Relaxed surfaces of GeAl2Cr3 (P-3m1)

Miller indices refer to the conventional cell with roughly a = 4.3 Å, c = 5.3 Å. A slab's termination, or an adsorbate's site, needn't be the most stable one. Unless it was free, the lattice is the bulk crystal's, which may come from another functional.

A (10-10) slab (12 Al, 18 Cr and 6 Ge atoms), relaxed in r2SCAN:
36
Lattice="4.3935 0 0 0 10.6328 0 0 0 24.4263" pbc="T T F"
Al 0 1.945 7.169
Al 0 7.262 7.169
Cr 0 4.575 7.48
Cr 0 9.891 7.48
Ge 2.197 0.445 8.145
Ge 2.197 5.762 8.145
Cr 2.197 3.095 8.292
Cr 2.197 8.412 8.292
Cr 0 0.831 9.779
Al 0 3.477 9.776
Cr 0 6.148 9.779
Al 0 8.793 9.776
Al 2.197 1.983 10.876
Cr 2.197 4.629 10.881
Al 2.197 7.299 10.876
Cr 2.197 9.946 10.881
Ge 0 0 12.213
Cr 0 2.658 12.213
Ge 0 5.316 12.213
Cr 0 7.975 12.213
Cr 2.197 0.687 13.546
Cr 2.197 6.004 13.546
Al 2.197 3.334 13.551
Al 2.197 8.65 13.551
Cr 0 4.485 14.648
Cr 0 9.802 14.648
Al 0 1.84 14.65
Al 0 7.156 14.65
Cr 2.197 2.221 16.134
Cr 2.197 7.537 16.134
Ge 2.197 4.871 16.281
Ge 2.197 10.187 16.281
Cr 0 0.742 16.946
Cr 0 6.058 16.946
Al 0 3.371 17.257
Al 0 8.687 17.257

A (11-20) slab (20 Al, 30 Cr and 10 Ge atoms), relaxed in r2SCAN:
60
Lattice="7.6097 0 0 0 10.6328 0 0 0 23.0669" pbc="T T F"
Ge 0 0 6.929
Ge 0 5.316 6.929
Al 5.02 1.854 6.956
Al 2.59 3.463 6.956
Al 5.02 7.17 6.956
Al 2.59 8.779 6.956
Cr 0 2.658 7.133
Cr 0 7.975 7.133
Cr 2.514 0.818 7.32
Cr 5.096 4.499 7.32
Cr 2.514 6.134 7.32
Cr 5.096 9.815 7.32
Cr 6.349 0.783 9.346
Al 1.245 1.899 9.323
Al 6.364 3.417 9.323
Cr 1.26 4.533 9.346
Cr 6.349 6.099 9.346
Al 1.245 7.216 9.323
Al 6.364 8.733 9.323
Cr 1.26 9.85 9.346
Ge 3.805 0 9.404
Cr 3.805 2.658 9.357
Ge 3.805 5.316 9.404
Cr 3.805 7.975 9.357
Ge 0 0 11.533
Cr 2.51 0.846 11.533
Al 5.079 1.843 11.533
Cr 0 2.658 11.533
Al 2.53 3.473 11.533
Cr 5.1 4.47 11.533
Ge 0 5.316 11.533
Cr 2.51 6.163 11.533
Al 5.079 7.16 11.533
Cr 0 7.975 11.533
Al 2.53 8.79 11.533
Cr 5.1 9.787 11.533
Ge 3.805 0 13.663
Cr 6.349 0.783 13.721
Al 1.245 1.899 13.744
Cr 3.805 2.658 13.71
Al 6.364 3.417 13.744
Cr 1.26 4.533 13.721
Ge 3.805 5.316 13.663
Cr 6.349 6.099 13.721
Al 1.245 7.216 13.744
Cr 3.805 7.975 13.71
Al 6.364 8.733 13.744
Cr 1.26 9.85 13.721
Cr 2.514 0.818 15.747
Cr 5.096 4.499 15.747
Cr 2.514 6.134 15.747
Cr 5.096 9.815 15.747
Cr 0 2.658 15.934
Cr 0 7.975 15.934
Ge 0 0 16.138
Al 5.02 1.854 16.111
Al 2.59 3.463 16.111
Ge 0 5.316 16.138
Al 5.02 7.17 16.111
Al 2.59 8.779 16.111

A (01-12) slab (20 Al, 30 Cr and 10 Ge atoms), relaxed in r2SCAN:
60
Lattice="4.3935 0 0 0 18.5658 0 0 0 23.2238" pbc="T T F"
Al 0 0.094 6.898
Al 0 9.377 6.898
Ge 0 6.376 7.01
Ge 0 15.659 7.01
Al 0 3.092 7.15
Al 0 12.375 7.15
Cr 2.197 4.874 7.262
Cr 2.197 14.157 7.262
Cr 2.197 1.492 7.358
Cr 2.197 7.848 7.413
Cr 2.197 10.774 7.358
Cr 2.197 17.131 7.413
Al 2.197 3.23 9.287
Al 2.197 12.513 9.287
Cr 0 4.735 9.389
Cr 0 7.855 9.384
Cr 0 14.018 9.389
Cr 0 17.138 9.384
Ge 2.197 0.086 9.522
Cr 0 1.612 9.483
Al 2.197 6.244 9.517
Ge 2.197 9.369 9.522
Cr 0 10.894 9.483
Al 2.197 15.527 9.517
Al 0 6.33 11.528
Al 0 15.613 11.528
Cr 2.197 1.741 11.592
Ge 0 3.193 11.612
Cr 2.197 4.646 11.632
Cr 2.197 7.835 11.612
Cr 2.197 11.023 11.592
Ge 0 12.476 11.612
Cr 2.197 13.929 11.632
Cr 2.197 17.118 11.612
Al 0 0.057 11.696
Al 0 9.34 11.696
Al 2.197 0.143 13.707
Cr 0 4.775 13.74
Ge 2.197 6.3 13.702
Al 2.197 9.426 13.707
Cr 0 14.058 13.74
Ge 2.197 15.583 13.702
Cr 0 1.651 13.835
Cr 0 7.814 13.84
Cr 0 10.934 13.835
Cr 0 17.097 13.84
Al 2.197 3.156 13.936
Al 2.197 12.439 13.936
Cr 2.197 7.822 15.811
Cr 2.197 17.104 15.811
Cr 2.197 4.895 15.865
Cr 2.197 14.178 15.865
Cr 2.197 1.513 15.962
Cr 2.197 10.796 15.962
Al 0 3.295 16.074
Al 0 12.578 16.074
Ge 0 0.011 16.214
Ge 0 9.294 16.214
Al 0 6.292 16.326
Al 0 15.575 16.326

A (0001) slab (8 Al, 12 Cr and 4 Ge atoms, net moment 1.5 μB), relaxed in r2SCAN with the first 10 atoms held:
24
Lattice="4.3935 0 0 0 7.6097 0 0 0 24.9128" pbc="T T F"
Cr 0 0 10.563
Cr 2.197 3.805 10.563
Al 0 2.537 11.31
Al 2.197 6.341 11.31
Cr 2.197 1.268 12.456
Cr 0 5.073 12.456
Ge 0 0 13.221
Ge 2.197 3.805 13.221
Cr 0 2.537 13.985
Cr 2.197 6.341 13.985
Cr 2.197 1.358 7.353
Ge 0 7.544 7.758
Ge 2.197 3.917 7.871
Cr 0 2.473 8.746
Cr 2.197 6.423 8.709
Al 0 5.073 9.471
Al 2.197 1.273 9.839
Al 0 5.042 15.03
Al 2.197 1.293 15.537
Cr 0 7.535 15.803
Cr 2.197 3.886 16.032
Al 0 2.446 16.7
Al 2.197 6.448 16.738
Cr 0 5.051 17.506

A (01-11) slab (32 Al, 48 Cr and 16 Ge atoms), relaxed in r2SCAN:
96
Lattice="8.7869 0 0 0 13.0754 0 0 0 26.6564" pbc="T T F"
Cr 0.009 2.358 7.38
Cr 2.189 8.896 7.38
Al 2.288 3.735 7.646
Al 8.696 10.273 7.646
Al 6.509 3.714 7.664
Al 4.475 10.252 7.663
Cr 8.756 5.098 8.185
Cr 2.228 11.635 8.184
Cr 4.443 5.236 8.387
Ge 2.19 6.445 8.385
Cr 6.541 11.773 8.388
Ge 0.007 12.983 8.387
Ge 4.371 0.088 8.511
Ge 6.613 6.626 8.511
Cr 2.1 1.36 9.078
Cr 6.69 1.377 9.136
Cr 0.097 7.897 9.078
Cr 4.293 7.915 9.136
Al 4.384 2.84 9.308
Al 6.6 9.377 9.308
Al 0.01 3.041 9.802
Al 2.186 9.579 9.802
Cr 6.5 4.324 10.289
Cr 2.281 4.39 10.274
Cr 4.484 10.861 10.288
Cr 8.702 10.928 10.275
Al 8.753 5.74 10.749
Al 2.231 12.278 10.749
Al 4.421 5.854 10.899
Al 6.562 12.391 10.9
Cr 0.058 0.753 11.144
Cr 2.138 7.291 11.143
Cr 4.336 0.867 11.225
Cr 6.648 7.404 11.226
Ge 6.632 2.13 11.727
Ge 4.351 8.668 11.726
Ge 2.161 2.243 11.768
Ge 0.036 8.78 11.768
Cr 4.429 3.571 12.218
Cr 6.554 10.108 12.218
Cr 8.77 3.668 12.434
Cr 2.214 10.206 12.434
Al 2.236 5.206 12.771
Al 6.566 5.242 12.775
Al 8.747 11.743 12.772
Al 4.418 11.78 12.775
Cr 2.188 0.045 13.226
Cr 0.009 6.583 13.227
Cr 6.581 0.06 13.43
Cr 4.402 6.598 13.429
Al 0.025 1.401 13.882
Al 4.354 1.437 13.884
Al 2.172 7.939 13.881
Al 6.629 7.975 13.885
Cr 6.607 2.975 14.223
Cr 4.376 9.513 14.223
Cr 2.161 3.073 14.438
Cr 0.035 9.61 14.438
Ge 4.429 4.401 14.888
Ge 8.745 4.513 14.93
Ge 6.554 10.938 14.888
Ge 2.239 11.051 14.93
Cr 2.254 5.777 15.431
Cr 8.73 12.314 15.431
Cr 6.532 5.89 15.513
Cr 4.452 12.427 15.512
Al 2.169 0.789 15.756
Al 0.028 7.327 15.757
Al 6.624 0.903 15.908
Al 4.359 7.441 15.907
Cr 0.091 2.319 16.368
Cr 4.309 2.253 16.382
Cr 6.674 8.791 16.382
Cr 2.106 8.856 16.368
Al 6.58 3.602 16.854
Al 4.403 10.14 16.854
Al 2.207 3.803 17.348
Al 8.777 10.34 17.348
Cr 8.686 5.265 17.52
Cr 2.297 11.804 17.521
Cr 4.491 5.284 17.579
Cr 6.493 11.821 17.578
Ge 8.765 0.018 18.146
Ge 2.219 6.555 18.145
Ge 4.401 0.198 18.27
Cr 2.148 1.408 18.269
Ge 6.584 6.736 18.271
Cr 0.05 7.945 18.269
Cr 6.621 1.545 18.472
Cr 4.363 8.083 18.472
Al 0.081 2.929 18.993
Al 4.302 2.908 19.01
Al 6.682 9.446 19.011
Al 2.116 9.467 18.992
Cr 6.582 4.285 19.277
Cr 4.402 10.823 19.277
